Relaxed structures: F-43m BN(110) on I4/mmm La2O2Te(103)

8 cells of BN(110) on 2 of La2O2Te(103), with [3-3-2] along [010]; the film is strained by +4.6% and −4.2% in the plane and +0.3% along its normal. The learned potential PET-MAD placed the film on the substrate, for up to three pairs of terminations. DFT then relaxed up to 6 Å on each side of the interface, with the rest of the substrate held and the rest of the film rigid, and the same atoms of each slab alone.

The strained slab of F-43m BN(110) alone (88 B and 88 N atoms), relaxed in r2SCAN+rVV10:
176
Lattice="-8.226 0 0 -2.0565 -8.9872 0 0 0 25.92" pbc="T T F"
N -3.266 -8.535 6.562
N -9.183 -7.413 6.561
N -6.871 -6.293 6.565
N -4.556 -5.166 6.567
N -2.242 -4.041 6.567
N -8.154 -2.919 6.563
N -5.842 -1.797 6.565
N -3.527 -0.671 6.564
B -4.691 -8.494 6.774
B -2.381 -7.366 6.777
B -8.295 -6.246 6.778
B -5.981 -5.126 6.78
B -3.667 -3.999 6.778
B -1.351 -2.875 6.777
B -7.266 -1.752 6.777
B -4.951 -0.632 6.779
N -7.4 -8.59 7.816
B -8.877 -8.324 7.793
N -5.083 -7.468 7.814
B -6.561 -7.205 7.794
N -2.775 -6.341 7.817
B -4.251 -6.079 7.797
N -8.686 -5.218 7.817
B -1.938 -4.957 7.795
N -6.372 -4.094 7.816
B -7.849 -3.833 7.791
N -4.058 -2.972 7.819
B -5.535 -2.709 7.794
N -1.746 -1.846 7.814
B -3.224 -1.585 7.793
N -7.655 -0.725 7.818
B -0.907 -0.459 7.793
N -3.286 -8.609 9.126
B -4.768 -8.321 9.138
N -9.202 -7.488 9.127
B -2.455 -7.196 9.136
N -6.885 -6.361 9.123
B -8.368 -6.075 9.137
N -4.573 -5.235 9.128
B -6.053 -4.948 9.137
N -2.252 -4.112 9.125
B -3.734 -3.826 9.138
N -8.165 -2.991 9.122
B -1.421 -2.699 9.136
N -5.851 -1.87 9.125
B -7.331 -1.578 9.139
N -3.545 -0.747 9.125
B -5.024 -0.456 9.138
N -7.395 -8.6 10.4
B -8.881 -8.313 10.4
N -5.082 -7.477 10.4
B -6.567 -7.189 10.4
N -2.768 -6.353 10.4
B -4.254 -6.066 10.4
N -8.681 -5.23 10.4
B -1.94 -4.942 10.4
N -6.367 -4.107 10.4
B -7.853 -3.819 10.4
N -4.053 -2.983 10.4
B -5.539 -2.696 10.4
N -1.74 -1.86 10.4
B -3.226 -1.572 10.4
N -7.652 -0.736 10.4
B -0.912 -0.449 10.4
N -3.282 -8.6 11.68
B -4.768 -8.313 11.681
N -9.195 -7.477 11.68
B -2.454 -7.189 11.681
N -6.881 -6.353 11.68
B -8.367 -6.066 11.681
N -4.568 -5.23 11.68
B -6.053 -4.942 11.681
N -2.254 -4.107 11.68
B -3.74 -3.819 11.681
N -8.166 -2.983 11.68
B -1.426 -2.696 11.681
N -5.853 -1.86 11.68
B -7.338 -1.572 11.681
N -3.539 -0.736 11.68
B -5.025 -0.449 11.681
N -7.395 -8.6 12.961
B -8.881 -8.313 12.961
N -5.082 -7.477 12.961
B -6.567 -7.189 12.961
N -2.768 -6.353 12.961
B -4.254 -6.066 12.961
N -8.681 -5.23 12.961
B -1.94 -4.942 12.961
N -6.367 -4.107 12.961
B -7.853 -3.819 12.961
N -4.053 -2.983 12.961
B -5.539 -2.696 12.961
N -1.74 -1.86 12.961
B -3.226 -1.572 12.961
N -7.652 -0.736 12.961
B -0.912 -0.449 12.961
N -3.282 -8.6 14.241
B -4.768 -8.313 14.241
N -9.195 -7.477 14.241
B -2.454 -7.189 14.241
N -6.881 -6.353 14.241
B -8.367 -6.066 14.241
N -4.568 -5.23 14.241
B -6.053 -4.942 14.241
N -2.254 -4.107 14.241
B -3.74 -3.819 14.241
N -8.166 -2.983 14.241
B -1.426 -2.696 14.241
N -5.853 -1.86 14.241
B -7.338 -1.572 14.241
N -3.539 -0.736 14.241
B -5.025 -0.449 14.241
N -7.395 -8.6 15.522
B -8.881 -8.313 15.522
N -5.082 -7.477 15.522
B -6.567 -7.189 15.522
N -2.768 -6.353 15.522
B -4.254 -6.066 15.522
N -8.681 -5.23 15.522
B -1.94 -4.942 15.522
N -6.367 -4.107 15.522
B -7.853 -3.819 15.522
N -4.053 -2.983 15.522
B -5.539 -2.696 15.522
N -1.74 -1.86 15.522
B -3.226 -1.572 15.522
N -7.652 -0.736 15.522
B -0.912 -0.449 15.522
N -3.28 -8.601 16.794
B -4.767 -8.317 16.777
N -9.193 -7.477 16.794
B -2.453 -7.193 16.777
N -6.879 -6.354 16.794
B -8.366 -6.07 16.777
N -4.566 -5.231 16.794
B -6.052 -4.947 16.777
N -2.252 -4.107 16.794
B -3.739 -3.823 16.777
N -8.165 -2.984 16.794
B -1.425 -2.7 16.777
N -5.851 -1.86 16.794
B -7.338 -1.576 16.777
N -3.538 -0.737 16.794
B -5.024 -0.453 16.777
N -7.397 -8.581 18.1
B -8.877 -8.316 18.119
N -5.083 -7.457 18.1
B -6.563 -7.192 18.119
N -2.769 -6.334 18.1
B -4.25 -6.069 18.119
N -8.682 -5.211 18.1
B -1.936 -4.946 18.119
N -6.368 -4.087 18.1
B -7.848 -3.822 18.119
N -4.055 -2.964 18.1
B -5.535 -2.699 18.119
N -1.741 -1.84 18.1
B -3.221 -1.575 18.119
N -7.654 -0.717 18.1
B -0.908 -0.452 18.119
B -4.691 -8.496 19.131
B -2.378 -7.373 19.131
B -8.29 -6.249 19.131
B -5.977 -5.126 19.131
B -3.663 -4.002 19.131
B -1.35 -2.879 19.131
B -7.262 -1.756 19.131
B -4.949 -0.632 19.131
N -3.271 -8.53 19.353
N -9.183 -7.406 19.353
N -6.869 -6.283 19.353
N -4.556 -5.16 19.353
N -2.242 -4.036 19.353
N -8.155 -2.913 19.353
N -5.841 -1.789 19.353
N -3.527 -0.666 19.353
